Relaxed surfaces of RbGa3O5 (Pmma)

Miller indices refer to the conventional cell with roughly a = 13.8 Å, b = 3.0 Å, c = 5.2 Å. A slab's termination, or an adsorbate's site, needn't be the most stable one. Unless it was free, the lattice is the bulk crystal's, which may come from another functional.

A (211) slab (30 Ga, 50 O and 10 Rb atoms), relaxed in r2SCAN with the first 38 atoms held:
90
Lattice="5.8757 0 0 -2.6001 15.1114 0 0 0 29.538" pbc="T T F"
Ga 2.6 4.8 12.3
Ga -1.638 12.356 12.3
O 3.942 3.365 12.656
O 1.11 3.514 12.782
Ga -0.323 6.402 12.906
Ga 1.285 13.964 12.888
Rb 0.945 0.566 13.524
O -0.38 8.128 13.51
Rb 2.617 8.115 13.544
O 2.747 13.014 13.505
O -0.296 13.208 13.507
O 3.943 0.553 13.559
O 1.258 10.584 13.562
O -1.785 10.779 13.564
Ga 3.885 2.279 14.163
Ga -0.323 9.828 14.18
O 2.453 5.167 14.287
O -0.38 5.316 14.412
Ga 0.962 3.881 14.769
Ga 2.6 11.437 14.769
O 2.304 2.447 15.126
O 5.348 2.595 15.251
Ga 3.915 5.483 15.375
Ga -0.353 13.046 15.358
Rb 0.979 7.196 16.014
O 3.857 7.209 15.979
O -0.38 9.666 16.031
O 2.453 9.86 16.033
O 1.11 12.095 15.974
O -1.934 12.29 15.976
O -0.295 14.746 16.028
Rb 2.583 14.759 15.994
Ga 2.247 1.36 16.632
Ga 3.915 8.91 16.65
O 0.815 4.248 16.757
O 3.858 4.397 16.882
Ga 5.2 2.963 17.238
Ga 0.962 10.518 17.238
Rb 4.417 2.708 8.03
O 1.585 2.81 8.299
O 5.597 0.229 8.53
Ga 1.323 1.018 8.489
O -0.019 14.875 8.8
O 2.211 6.238 9.199
Ga 1.476 4.452 9.384
O -0.633 7.086 9.511
Rb -1.607 9.688 9.7
O -0.246 4.349 10.074
Ga 4.089 5.803 10.076
Ga -0.072 13.571 10.15
Ga 1.03 7.331 10.295
Ga 2.91 14.993 10.344
O 2.963 4.188 10.429
O 1.409 9.071 10.721
O -0.139 1.611 10.931
O -0.038 11.868 10.962
Rb 2.725 1.605 11.124
O 2.981 11.57 11.112
O -1.561 14.078 11.131
O 1.392 14.269 11.059
Ga -0.345 3.275 11.65
Ga 1.457 10.753 11.613
O 1.183 6.198 11.847
O 3.996 6.09 11.936
O 3.805 1.673 17.602
O 0.741 1.564 17.691
Ga 2.27 4.487 17.888
Ga 3.743 12.121 17.925
Rb -0.8 6.157 18.414
O 0.886 8.796 18.407
O 2.219 11.304 18.426
O 3.808 8.605 18.479
O 2.064 6.152 18.607
O -0.637 11.006 18.576
O -2.085 13.803 18.817
O 4.837 3.575 19.109
Ga 0.894 0.432 19.243
Ga 2.291 7.881 19.194
Ga -0.603 9.303 19.388
Ga 3.711 1.96 19.462
O 2.171 3.414 19.464
Rb 0.931 13.186 19.838
O 2.557 0.676 20.027
Ga 0.449 3.31 20.154
O 5.589 1.525 20.339
O -0.656 7.999 20.738
Ga 0.602 6.745 21.049
O 2.203 7.533 21.008
O 0.34 4.952 21.239
Rb 3.384 5.055 21.508
